Relaxed surfaces of CuMg2In2 (I4/mmm)

Miller indices refer to the conventional cell with roughly a = 3.2 Å, c = 19.7 Å. A slab's termination, or an adsorbate's site, needn't be the most stable one. Unless it was free, the lattice is the bulk crystal's, which may come from another functional.

A (001) slab (1 Cu, 2 In and 2 Mg atoms), relaxed in RPBE:
5
Lattice="3.2041 0 0 0 3.2041 0 0 0 22.4205" pbc="T T F"
In 0 0 7.238
Mg 1.602 1.602 9.616
Cu 0 0 11.21
Mg 1.602 1.602 12.804
In 0 0 15.183

A (001) slab with H added as an adsorbate (4 Cu, 1 H, 8 In and 8 Mg atoms), relaxed in RPBE with the first 12 atoms held:
21
Lattice="6.4082 0 0 0 6.4082 0 0 0 22.4205" pbc="T T F"
In 0 0 5.988
In 3.204 0 5.988
In 0 3.204 5.988
In 3.204 3.204 5.988
Mg 1.602 1.602 8.366
Mg 4.806 1.602 8.366
Mg 1.602 4.806 8.366
Mg 4.806 4.806 8.366
Cu 0 0 9.96
Cu 3.204 0 9.96
Cu 0 3.204 9.96
Cu 3.204 3.204 9.96
Mg 1.602 1.602 11.566
Mg 4.806 1.624 11.556
Mg 1.602 4.806 11.566
Mg 4.806 4.785 11.556
In 3.264 0 13.941
In 6.348 0 13.941
In 0.004 3.204 13.859
In 3.2 3.204 13.859
H 1.602 0 15.033

A (001) slab with H added as an adsorbate (4 Cu, 1 H, 8 In and 8 Mg atoms), relaxed in RPBE with the first 12 atoms held:
21
Lattice="6.4082 0 0 0 6.4082 0 0 0 22.4205" pbc="T T F"
In 0 0 5.988
In 3.204 0 5.988
In 0 3.204 5.988
In 3.204 3.204 5.988
Mg 1.602 1.602 8.366
Mg 4.806 1.602 8.366
Mg 1.602 4.806 8.366
Mg 4.806 4.806 8.366
Cu 0 0 9.96
Cu 3.204 0 9.96
Cu 0 3.204 9.96
Cu 3.204 3.204 9.96
Mg 1.607 1.607 11.573
Mg 4.802 1.607 11.573
Mg 1.607 4.802 11.573
Mg 4.802 4.802 11.573
In 0 0 13.778
In 3.204 0 13.839
In 0 3.204 13.839
In 3.204 3.204 13.961
H 0 0 15.551

A (001) slab with H added as an adsorbate (4 Cu, 1 H, 8 In and 8 Mg atoms), relaxed in RPBE with the first 12 atoms held:
21
Lattice="6.4082 0 0 0 6.4082 0 0 0 22.4205" pbc="T T F"
In 0 0 5.988
In 3.204 0 5.988
In 0 3.204 5.988
In 3.204 3.204 5.988
Mg 1.602 1.602 8.366
Mg 4.806 1.602 8.366
Mg 1.602 4.806 8.366
Mg 4.806 4.806 8.366
Cu 0 0 9.96
Cu 3.204 0 9.96
Cu 0 3.204 9.96
Cu 3.204 3.204 9.96
Mg 1.602 1.602 11.472
Mg 4.806 4.806 11.544
Mg 4.806 1.602 11.558
Mg 1.602 4.806 11.558
H 1.602 1.602 13.411
In 3.222 3.222 14.029
In 6.391 3.222 14.029
In 3.222 6.391 14.029
In 6.391 6.391 14.029
